Relaxed surfaces of ZrGe2 (Cmcm)

Miller indices refer to the conventional cell with roughly a = 3.8 Å, b = 15.1 Å, c = 3.8 Å. A slab's termination, or an adsorbate's site, needn't be the most stable one. Unless it was free, the lattice is the bulk crystal's, which may come from another functional.

A (021) slab (12 Ge and 6 Zr atoms), relaxed in r2SCAN:
18
Lattice="3.8116 0 0 1.9058 8.5022 0 0 0 24.2236" pbc="T T F"
Ge 3.813 6.025 7.547
Ge 3.811 2.106 7.793
Zr 1.906 7.855 8.644
Zr 1.906 4.245 8.853
Ge 1.906 1.39 9.398
Ge 3.812 6.284 9.989
Ge 3.812 3.899 10.837
Ge 3.812 0.476 11.281
Zr 1.906 6.201 11.993
Zr 1.906 2.445 12.231
Ge 3.811 8.17 12.943
Ge 3.811 4.746 13.387
Ge 3.811 2.361 14.234
Ge 1.906 7.255 14.826
Zr 1.906 4.4 15.371
Zr 1.905 0.79 15.579
Ge 3.812 6.54 16.431
Ge 3.811 2.621 16.676

A (021) slab with Cl added as an adsorbate (1 Cl, 24 Ge and 12 Zr atoms), relaxed in r2SCAN with the first 18 atoms held:
37
Lattice="7.6232 0 0 1.9058 8.5022 0 0 0 24.2236" pbc="T T F"
Ge 3.813 6.025 6.297
Ge 7.624 6.025 6.297
Ge 3.811 2.106 6.543
Ge 7.623 2.106 6.543
Zr 1.906 7.855 7.394
Zr 5.718 7.855 7.394
Zr 1.906 4.245 7.603
Zr 5.718 4.245 7.603
Ge 1.906 1.39 8.148
Ge 5.717 1.39 8.148
Ge 3.812 6.284 8.739
Ge 7.624 6.284 8.739
Ge 3.812 3.899 9.587
Ge 7.624 3.899 9.587
Ge 3.812 0.476 10.031
Ge 7.624 0.476 10.031
Zr 1.906 6.201 10.743
Zr 5.717 6.201 10.743
Zr 1.927 2.455 11.024
Zr 5.691 2.454 11.023
Ge 3.819 8.178 11.712
Ge 7.609 8.184 11.715
Ge 7.625 4.684 12.042
Ge 3.807 4.668 12.079
Ge 7.623 2.293 12.979
Ge 3.808 2.464 13.265
Ge 5.714 7.237 13.473
Ge 1.903 7.27 13.536
Zr 1.787 4.475 14.058
Zr 5.834 4.466 14.065
Zr 1.942 0.749 14.403
Zr 5.671 0.762 14.422
Ge 7.632 6.523 15.095
Ge 3.8 6.522 15.228
Ge 7.631 2.605 15.409
Ge 3.807 4.087 15.886
Cl 3.803 0.928 16.255

A (021) slab with Cl added as an adsorbate (1 Cl, 24 Ge and 12 Zr atoms), relaxed in r2SCAN with the first 18 atoms held:
37
Lattice="7.6232 0 0 1.9058 8.5022 0 0 0 24.2236" pbc="T T F"
Ge 3.813 6.025 6.297
Ge 7.624 6.025 6.297
Ge 3.811 2.106 6.543
Ge 7.623 2.106 6.543
Zr 1.906 7.855 7.394
Zr 5.718 7.855 7.394
Zr 1.906 4.245 7.603
Zr 5.718 4.245 7.603
Ge 1.906 1.39 8.148
Ge 5.717 1.39 8.148
Ge 3.812 6.284 8.739
Ge 7.624 6.284 8.739
Ge 3.812 3.899 9.587
Ge 7.624 3.899 9.587
Ge 3.812 0.476 10.031
Ge 7.624 0.476 10.031
Zr 1.906 6.201 10.743
Zr 5.717 6.201 10.743
Zr 1.907 2.454 10.985
Zr 5.715 2.452 10.991
Ge 3.815 8.183 11.682
Ge 7.62 8.18 11.665
Ge 3.807 4.691 12.109
Ge 7.625 4.686 12.1
Ge 3.806 2.328 12.987
Ge 7.628 2.301 12.981
Ge 1.852 7.253 13.526
Ge 5.768 7.255 13.541
Zr 1.867 4.345 14.125
Zr 5.748 4.356 14.095
Zr 5.719 0.783 14.316
Zr 1.907 0.756 14.372
Ge 3.809 6.299 14.887
Ge 7.635 6.503 15.194
Ge 3.827 2.6 15.428
Ge 7.607 2.621 15.426
Cl 3.799 7.902 16.614

A (021) slab with Cl added as an adsorbate (1 Cl, 24 Ge and 12 Zr atoms), relaxed in r2SCAN with the first 18 atoms held:
37
Lattice="7.6232 0 0 1.9058 8.5022 0 0 0 24.2236" pbc="T T F"
Ge 3.813 6.025 6.297
Ge 7.624 6.025 6.297
Ge 3.811 2.106 6.543
Ge 7.623 2.106 6.543
Zr 1.906 7.855 7.394
Zr 5.718 7.855 7.394
Zr 1.906 4.245 7.603
Zr 5.718 4.245 7.603
Ge 1.906 1.39 8.148
Ge 5.717 1.39 8.148
Ge 3.812 6.284 8.739
Ge 7.624 6.284 8.739
Ge 3.812 3.899 9.587
Ge 7.624 3.899 9.587
Ge 3.812 0.476 10.031
Ge 7.624 0.476 10.031
Zr 1.906 6.201 10.743
Zr 5.717 6.201 10.743
Zr 1.904 2.44 10.986
Zr 5.716 2.454 11
Ge 3.772 8.158 11.719
Ge 7.659 8.158 11.719
Ge 3.792 4.736 12.152
Ge 7.642 4.732 12.15
Ge 3.802 2.367 12.997
Ge 7.625 2.366 12.992
Ge 5.713 7.384 13.337
Ge 1.907 7.25 13.6
Zr 5.715 4.461 14.144
Zr 5.716 0.815 14.348
Zr 1.906 4.423 14.281
Zr 1.9 0.834 14.364
Ge 4.078 6.605 15.207
Ge 7.354 6.587 15.203
Ge 7.589 2.612 15.442
Ge 3.845 2.617 15.45
Cl 1.892 5.342 16.657

A (021) slab (24 Ge and 12 Zr atoms), relaxed in r2SCAN with the first 18 atoms held:
36
Lattice="7.6232 0 0 1.9058 8.5022 0 0 0 24.2236" pbc="T T F"
Ge 3.813 6.025 6.297
Ge 7.624 6.025 6.297
Ge 3.811 2.106 6.543
Ge 7.623 2.106 6.543
Zr 1.906 7.855 7.394
Zr 5.718 7.855 7.394
Zr 1.906 4.245 7.603
Zr 5.718 4.245 7.603
Ge 1.906 1.39 8.148
Ge 5.717 1.39 8.148
Ge 3.812 6.284 8.739
Ge 7.624 6.284 8.739
Ge 3.812 3.899 9.587
Ge 7.624 3.899 9.587
Ge 3.812 0.476 10.031
Ge 7.624 0.476 10.031
Zr 1.906 6.201 10.743
Zr 5.717 6.201 10.743
Zr 1.936 2.463 11.022
Zr 5.685 2.463 11.02
Ge 3.825 8.172 11.687
Ge 7.614 8.182 11.685
Ge 3.812 4.672 12.109
Ge 7.624 4.73 12.068
Ge 7.623 2.369 12.956
Ge 3.805 2.468 13.351
Ge 1.894 7.254 13.499
Ge 5.729 7.279 13.539
Zr 1.785 4.486 14.118
Zr 5.833 4.497 14.118
Zr 1.81 0.772 14.241
Zr 5.809 0.796 14.258
Ge 7.63 6.615 15.149
Ge 3.821 6.648 15.29
Ge 7.638 2.635 15.413
Ge 3.807 4.272 15.975
